Relaxed structures from a DFT study of N on C's site at the C core of the Lomer edge dislocation in SiC (F-43m)

They can include metastable forms and reference structures, such as a clean host or a free molecule. Learned potentials proposed many of the starting structures, and made any amorphous part.

The defect in the dipole's cell (C279NSi280, charge +1), relaxed in r2SCAN:
560
Lattice="15.3561 -15.482 -1.5404 15.3562 15.482 1.5401 0 0 12.3218" pbc="T T T"
Si 15.319 -13.82 0.003
C 13.918 -12.652 0.002
C 16.968 -12.725 0
Si 15.748 -9.398 0.001
Si 18.827 -9.444 0
Si 12.735 -9.319 0.002
Si 9.731 -9.209 0.001
C 20.43 -8.354 0
C 14.273 -8.27 -0.004
C 17.311 -8.306 -0.001
C 8.191 -8.202 -0.004
C 11.27 -8.211 -0.003
Si 6.649 -5.161 0
Si 9.726 -5.159 0
Si 12.735 -5.069 0
Si 15.731 -4.988 0
Si 18.819 -4.949 0
Si 21.963 -4.883 0
Si 25.12 -4.883 0
C 8.187 -4.176 0
C 5.178 -4.059 0
C 11.197 -4.059 0
C 14.164 -3.907 0
C 17.215 -3.861 0
C 20.339 -3.791 0
C 26.748 -3.79 0
C 23.542 -3.693 0
Si 7.037 -1.038 0
Si 9.338 -1.038 0
Si 4.177 -0.677 0
Si 12.199 -0.677 0
Si 1.126 -0.582 0
Si 15.251 -0.583 0
Si 18.357 -0.516 0
Si 28.735 -0.511 -0.005
Si 21.554 -0.367 -0.001
Si 25.537 -0.376 0
C 15.068 -14.905 1.54
Si 14.079 -11.563 1.543
Si 17.126 -11.632 1.541
C 18.759 -10.562 1.54
C 15.665 -10.49 1.54
C 12.678 -10.377 1.539
Si 8.188 -7.185 1.539
Si 11.272 -7.186 1.54
Si 14.286 -7.197 1.54
Si 17.325 -7.193 1.54
Si 20.434 -7.205 1.54
Si 23.543 -7.21 1.54
C 6.642 -6.179 1.539
C 9.734 -6.179 1.539
C 12.777 -6.12 1.539
C 15.786 -6.085 1.539
C 18.866 -6.076 1.54
C 21.987 -6.037 1.54
Si 8.187 -3.173 1.541
Si 5.251 -3.016 1.54
Si 11.124 -3.015 1.541
Si 14.041 -2.821 1.54
Si 17.095 -2.759 1.54
Si 20.254 -2.667 1.54
Si 26.832 -2.669 1.54
Si 23.538 -2.541 1.54
C 6.771 -2.048 1.54
C 9.603 -2.048 1.54
C 3.929 -1.758 1.54
C 12.446 -1.759 1.54
C 15.465 -1.671 1.54
C 18.56 -1.612 1.54
C 28.524 -1.602 1.536
C 21.773 -1.479 1.54
C 25.317 -1.479 1.54
Si 6.235 1.435 1.54
Si 10.142 1.435 1.54
Si 3.05 1.597 1.541
Si 13.329 1.597 1.54
Si 16.418 1.661 1.54
Si 19.438 1.757 1.541
Si 27.659 1.758 1.545
Si 22.254 2.085 1.542
Si 24.83 2.082 1.548
C 8.186 2.408 1.54
C 4.778 2.655 1.54
C 11.596 2.655 1.54
C 14.764 2.756 1.54
C 17.817 2.829 1.54
C 20.703 3.047 1.54
C 26.387 3.042 1.523
C 23.547 3.321 1.542
Si 6.621 5.944 1.54
Si 9.753 5.944 1.54
Si 12.904 6.038 1.54
Si 15.984 6.084 1.54
Si 18.992 6.163 1.54
Si 22 6.274 1.541
C 8.186 7.11 1.54
C 11.299 7.128 1.54
C 14.418 7.177 1.54
C 17.455 7.218 1.54
C 20.461 7.274 1.539
Si 18.996 10.411 1.54
Si 12.911 10.532 1.54
Si 15.999 10.494 1.54
C 14.515 11.625 1.54
C 17.566 11.577 1.54
Si 15.319 -13.82 3.081
C 13.918 -12.652 3.081
C 16.969 -12.725 3.081
Si 15.75 -9.396 3.081
Si 18.829 -9.443 3.081
Si 12.738 -9.318 3.081
Si 9.729 -9.207 3.081
C 20.431 -8.354 3.081
C 14.276 -8.267 3.081
C 17.313 -8.305 3.081
C 8.188 -8.198 3.081
C 11.27 -8.21 3.081
Si 6.65 -5.163 3.08
Si 9.726 -5.161 3.08
Si 12.734 -5.071 3.08
Si 15.73 -4.99 3.08
Si 18.819 -4.949 3.08
Si 21.964 -4.882 3.08
Si 25.12 -4.881 3.08
C 8.188 -4.178 3.081
C 5.179 -4.06 3.08
C 11.196 -4.06 3.08
C 14.164 -3.908 3.08
C 17.214 -3.862 3.08
C 20.339 -3.791 3.08
C 26.748 -3.789 3.08
C 23.543 -3.692 3.08
Si 7.038 -1.038 3.081
Si 9.338 -1.038 3.081
Si 4.179 -0.677 3.081
Si 12.198 -0.677 3.08
Si 1.128 -0.583 3.081
Si 15.25 -0.583 3.081
Si 18.354 -0.516 3.081
Si 28.736 -0.514 3.081
Si 21.547 -0.366 3.081
Si 25.538 -0.368 3.081
C 5.896 0.377 3.081
C 10.479 0.376 3.081
C 2.799 0.515 3.081
C 13.578 0.514 3.08
C 16.666 0.575 3.081
C 19.762 0.672 3.081
C 27.328 0.676 3.079
C 22.725 1.068 3.08
C 24.363 1.066 3.081
Si 8.188 3.576 3.081
Si 4.908 3.76 3.081
Si 11.468 3.76 3.081
Si 14.608 3.85 3.081
Si 17.657 3.917 3.081
Si 20.606 4.1 3.081
Si 26.48 4.103 3.082
Si 23.541 4.288 3.083
C 6.595 4.782 3.081
C 9.778 4.782 3.081
C 12.972 4.921 3.081
C 16.067 4.992 3.081
C 19.054 5.108 3.08
C 22.013 5.268 3.08
C 25.075 5.265 3.079
Si 11.296 8.277 3.081
Si 14.406 8.289 3.081
Si 17.443 8.287 3.081
Si 20.458 8.296 3.08
C 9.742 9.446 3.081
C 12.864 9.408 3.081
C 15.943 9.401 3.08
C 18.953 9.364 3.08
Si 14.635 12.727 3.078
Si 17.691 12.661 3.08
C 16.265 13.814 3.08
C 15.068 -14.905 4.621
Si 14.079 -11.563 4.618
Si 17.126 -11.632 4.62
C 18.759 -10.562 4.621
C 15.665 -10.49 4.621
C 12.678 -10.377 4.622
Si 8.188 -7.185 4.622
Si 11.272 -7.186 4.621
Si 14.286 -7.197 4.621
Si 17.325 -7.193 4.621
Si 20.434 -7.205 4.621
Si 23.543 -7.209 4.621
C 6.642 -6.179 4.622
C 9.734 -6.178 4.622
C 12.777 -6.12 4.622
C 15.786 -6.085 4.622
C 18.866 -6.076 4.621
C 21.987 -6.036 4.621
Si 8.187 -3.173 4.62
Si 5.251 -3.016 4.621
Si 11.124 -3.015 4.62
Si 14.04 -2.821 4.621
Si 17.095 -2.759 4.621
Si 20.254 -2.668 4.621
Si 26.833 -2.668 4.621
Si 23.539 -2.539 4.621
C 6.771 -2.048 4.621
C 9.603 -2.049 4.621
C 3.93 -1.758 4.621
C 12.446 -1.759 4.621
C 15.465 -1.671 4.621
C 18.559 -1.612 4.621
C 28.528 -1.608 4.621
C 21.771 -1.48 4.621
C 25.318 -1.479 4.621
Si 6.236 1.435 4.621
Si 10.142 1.435 4.621
Si 3.05 1.597 4.621
Si 13.328 1.597 4.621
Si 16.417 1.661 4.621
Si 19.437 1.757 4.621
Si 27.654 1.759 4.621
Si 22.252 2.085 4.621
Si 24.831 2.083 4.621
C 8.186 2.408 4.621
C 4.779 2.655 4.621
C 11.596 2.655 4.621
C 14.764 2.757 4.621
C 17.816 2.829 4.621
C 20.701 3.047 4.621
C 26.387 3.045 4.621
C 23.545 3.32 4.621
Si 6.622 5.944 4.621
Si 9.753 5.944 4.621
Si 12.903 6.039 4.621
Si 15.983 6.085 4.621
Si 18.992 6.163 4.621
Si 22 6.275 4.621
C 8.187 7.11 4.621
C 11.299 7.129 4.621
C 14.417 7.178 4.621
C 17.454 7.218 4.621
C 20.46 7.274 4.621
Si 18.996 10.411 4.621
Si 12.911 10.533 4.62
Si 15.999 10.495 4.62
C 14.514 11.626 4.619
C 17.566 11.577 4.62
Si 15.319 -13.82 6.158
C 13.918 -12.652 6.159
C 16.968 -12.726 6.161
Si 15.748 -9.398 6.16
Si 18.827 -9.444 6.161
Si 12.735 -9.319 6.159
Si 9.731 -9.209 6.16
C 20.43 -8.354 6.161
C 14.273 -8.27 6.165
C 17.311 -8.306 6.162
C 8.191 -8.202 6.166
C 11.27 -8.211 6.164
Si 6.649 -5.161 6.161
Si 9.725 -5.159 6.161
Si 12.735 -5.07 6.161
Si 15.731 -4.988 6.161
Si 18.819 -4.949 6.161
Si 21.964 -4.882 6.161
Si 25.12 -4.881 6.161
C 8.187 -4.176 6.161
C 5.178 -4.059 6.161
C 11.197 -4.059 6.161
C 14.164 -3.907 6.161
C 17.214 -3.861 6.161
C 20.339 -3.791 6.161
C 26.748 -3.789 6.161
C 23.543 -3.692 6.161
Si 7.038 -1.038 6.161
Si 9.338 -1.038 6.161
Si 4.179 -0.677 6.161
Si 12.198 -0.677 6.161
Si 1.128 -0.583 6.161
Si 15.25 -0.583 6.161
Si 18.354 -0.516 6.161
Si 28.736 -0.514 6.16
Si 21.548 -0.366 6.161
Si 25.538 -0.368 6.16
C 5.896 0.377 6.161
C 10.479 0.376 6.161
C 2.799 0.515 6.161
C 13.578 0.514 6.161
C 16.666 0.575 6.161
C 19.762 0.672 6.161
C 27.328 0.676 6.163
C 22.725 1.068 6.161
C 24.363 1.066 6.16
Si 8.188 3.576 6.161
Si 4.908 3.76 6.161
Si 11.468 3.76 6.161
Si 14.608 3.85 6.161
Si 17.657 3.917 6.161
Si 20.606 4.1 6.16
Si 26.48 4.103 6.16
Si 23.541 4.288 6.159
C 6.595 4.782 6.161
C 9.778 4.782 6.161
C 12.972 4.921 6.161
C 16.067 4.992 6.161
C 19.054 5.108 6.161
C 22.013 5.268 6.161
C 25.075 5.265 6.162
Si 11.296 8.277 6.161
Si 14.406 8.289 6.161
Si 17.443 8.287 6.161
Si 20.458 8.296 6.161
C 9.742 9.447 6.161
C 12.864 9.409 6.161
C 15.942 9.402 6.161
C 18.953 9.364 6.161
Si 14.636 12.725 6.161
Si 17.691 12.661 6.161
C 16.267 13.813 6.161
C 15.063 -14.903 7.702
Si 14.078 -11.566 7.695
Si 17.123 -11.633 7.7
C 18.756 -10.562 7.701
C 15.659 -10.492 7.702
C 12.67 -10.388 7.714
Si 8.187 -7.18 7.701
Si 11.272 -7.181 7.701
Si 14.286 -7.194 7.701
Si 17.324 -7.193 7.701
Si 20.433 -7.205 7.701
Si 23.543 -7.21 7.701
C 6.641 -6.177 7.702
C 9.734 -6.176 7.701
C 12.777 -6.118 7.701
C 15.786 -6.084 7.702
C 18.866 -6.076 7.701
C 21.987 -6.037 7.701
Si 8.187 -3.172 7.701
Si 5.25 -3.015 7.701
Si 11.124 -3.014 7.701
Si 14.041 -2.82 7.701
Si 17.095 -2.758 7.701
Si 20.254 -2.667 7.702
Si 26.832 -2.669 7.702
Si 23.538 -2.541 7.701
C 6.771 -2.047 7.701
C 9.603 -2.048 7.701
C 3.929 -1.758 7.701
C 12.446 -1.758 7.701
C 15.465 -1.67 7.701
C 18.56 -1.612 7.701
C 28.524 -1.602 7.705
C 21.773 -1.479 7.702
C 25.317 -1.479 7.702
Si 6.235 1.435 7.701
Si 10.142 1.435 7.701
Si 3.05 1.597 7.701
Si 13.329 1.597 7.701
Si 16.418 1.661 7.701
Si 19.438 1.757 7.7
Si 27.659 1.758 7.696
Si 22.254 2.085 7.699
Si 24.83 2.082 7.693
C 8.186 2.408 7.701
C 4.778 2.655 7.701
C 11.596 2.655 7.701
C 14.764 2.756 7.701
C 17.817 2.829 7.701
C 20.703 3.047 7.701
C 26.388 3.042 7.718
C 23.547 3.321 7.7
Si 6.621 5.944 7.701
Si 9.753 5.944 7.701
Si 12.904 6.039 7.701
Si 15.983 6.085 7.701
Si 18.992 6.163 7.701
Si 22 6.274 7.701
C 8.187 7.11 7.701
C 11.299 7.129 7.701
C 14.418 7.178 7.701
C 17.454 7.218 7.701
C 20.461 7.274 7.702
Si 18.996 10.411 7.701
Si 12.911 10.533 7.702
Si 15.999 10.495 7.702
C 14.514 11.627 7.703
C 17.566 11.577 7.702
Si 15.306 -13.822 9.241
C 13.884 -12.652 9.241
C 16.955 -12.726 9.241
Si 15.748 -9.397 9.241
Si 18.827 -9.444 9.241
Si 12.737 -9.311 9.241
Si 9.729 -9.198 9.241
C 20.429 -8.355 9.241
C 14.274 -8.267 9.241
C 17.311 -8.306 9.241
C 8.189 -8.197 9.241
C 11.27 -8.206 9.241
Si 6.649 -5.16 9.242
Si 9.725 -5.158 9.242
Si 12.735 -5.069 9.241
Si 15.731 -4.988 9.241
Si 18.819 -4.949 9.241
Si 21.963 -4.883 9.241
Si 25.12 -4.883 9.241
C 8.187 -4.176 9.242
C 5.178 -4.058 9.242
C 11.197 -4.058 9.242
C 14.164 -3.906 9.241
C 17.215 -3.861 9.241
C 20.339 -3.791 9.241
C 26.747 -3.79 9.241
C 23.542 -3.693 9.241
Si 7.037 -1.038 9.242
Si 9.338 -1.038 9.242
Si 4.177 -0.677 9.242
Si 12.199 -0.676 9.241
Si 1.126 -0.582 9.242
Si 15.252 -0.583 9.241
Si 18.357 -0.516 9.241
Si 28.735 -0.511 9.246
Si 21.554 -0.367 9.242
Si 25.537 -0.376 9.241
C 5.895 0.377 9.242
C 10.48 0.377 9.242
C 2.795 0.515 9.242
C 13.579 0.514 9.241
C 16.668 0.575 9.241
C 19.768 0.672 9.241
C 22.736 1.072 9.244
C 24.38 1.072 9.239
Si 8.187 3.576 9.242
Si 4.906 3.76 9.241
Si 11.469 3.76 9.242
Si 14.609 3.849 9.241
Si 17.658 3.917 9.241
Si 20.607 4.1 9.24
Si 26.479 4.114 9.219
Si 23.539 4.286 9.236
C 6.594 4.782 9.242
C 9.778 4.782 9.242
C 12.972 4.921 9.241
C 16.069 4.992 9.241
C 19.055 5.107 9.242
C 22.016 5.267 9.243
Si 11.296 8.277 9.241
Si 14.406 8.289 9.242
Si 17.443 8.287 9.242
Si 20.458 8.297 9.241
C 9.742 9.446 9.241
C 12.864 9.408 9.242
C 15.943 9.401 9.242
C 18.953 9.364 9.242
Si 14.635 12.727 9.244
Si 17.69 12.661 9.242
C 16.265 13.814 9.242
C 27.319 0.694 9.253
C 25.079 5.255 9.254
C 15.063 -14.903 10.781
Si 14.078 -11.566 10.787
Si 17.123 -11.633 10.783
C 18.756 -10.562 10.781
C 15.659 -10.492 10.781
C 12.67 -10.388 10.769
Si 8.187 -7.18 10.782
Si 11.272 -7.181 10.782
Si 14.286 -7.194 10.782
Si 17.324 -7.193 10.782
Si 20.433 -7.206 10.782
Si 23.542 -7.21 10.782
C 6.641 -6.177 10.782
C 9.734 -6.176 10.782
C 12.777 -6.118 10.782
C 15.786 -6.084 10.781
C 18.866 -6.076 10.781
C 21.987 -6.037 10.781
Si 8.187 -3.172 10.782
Si 5.25 -3.015 10.782
Si 11.124 -3.014 10.782
Si 14.041 -2.82 10.782
Si 17.096 -2.758 10.782
Si 20.254 -2.668 10.782
Si 26.832 -2.671 10.782
Si 23.537 -2.543 10.782
C 6.771 -2.047 10.782
C 9.603 -2.048 10.782
C 3.928 -1.758 10.782
C 12.446 -1.758 10.782
C 15.466 -1.67 10.782
C 18.561 -1.612 10.782
C 28.526 -1.607 10.782
C 21.774 -1.48 10.782
C 25.317 -1.48 10.782
Si 6.232 1.435 10.782
Si 10.143 1.434 10.782
Si 3.042 1.597 10.782
Si 13.33 1.597 10.782
Si 16.421 1.661 10.782
Si 19.444 1.757 10.782
Si 27.657 1.751 10.781
Si 22.261 2.087 10.782
Si 24.823 2.073 10.782
C 8.185 2.409 10.782
C 4.773 2.655 10.782
C 11.597 2.655 10.782
C 14.766 2.756 10.782
C 17.822 2.828 10.782
C 20.712 3.049 10.782
N 26.38 3.035 10.782
C 23.57 3.323 10.782
Si 6.621 5.944 10.782
Si 9.753 5.943 10.782
Si 12.904 6.038 10.782
Si 15.984 6.084 10.782
Si 18.993 6.163 10.782
Si 22 6.276 10.782
C 8.186 7.11 10.782
C 11.299 7.128 10.782
C 14.418 7.177 10.782
C 17.455 7.218 10.782
C 20.461 7.274 10.782
Si 18.996 10.411 10.782
Si 12.911 10.532 10.782
Si 15.999 10.494 10.782
C 14.515 11.625 10.782
C 17.566 11.577 10.782
C 5.895 0.377 12.322
C 10.479 0.376 12.322
C 2.795 0.515 12.322
C 13.579 0.514 12.322
C 16.668 0.575 12.322
C 19.768 0.672 12.322
C 27.319 0.694 12.31
C 22.736 1.072 12.319
C 24.379 1.072 12.324
Si 8.187 3.576 12.322
Si 4.906 3.76 12.322
Si 11.469 3.76 12.322
Si 14.609 3.849 12.322
Si 17.658 3.917 12.322
Si 20.607 4.1 12.323
Si 26.479 4.114 12.344
Si 23.539 4.286 12.327
C 6.594 4.782 12.322
C 9.778 4.782 12.322
C 12.972 4.921 12.322
C 16.069 4.992 12.322
C 19.055 5.107 12.322
C 22.016 5.267 12.321
C 25.079 5.255 12.309
Si 11.296 8.276 12.322
Si 14.406 8.288 12.322
Si 17.443 8.287 12.322
Si 20.458 8.296 12.322
C 9.742 9.446 12.322
C 12.864 9.407 12.322
C 15.943 9.401 12.322
C 18.953 9.364 12.322
Si 14.636 12.724 12.322
Si 17.691 12.661 12.322
C 16.265 13.814 12.322
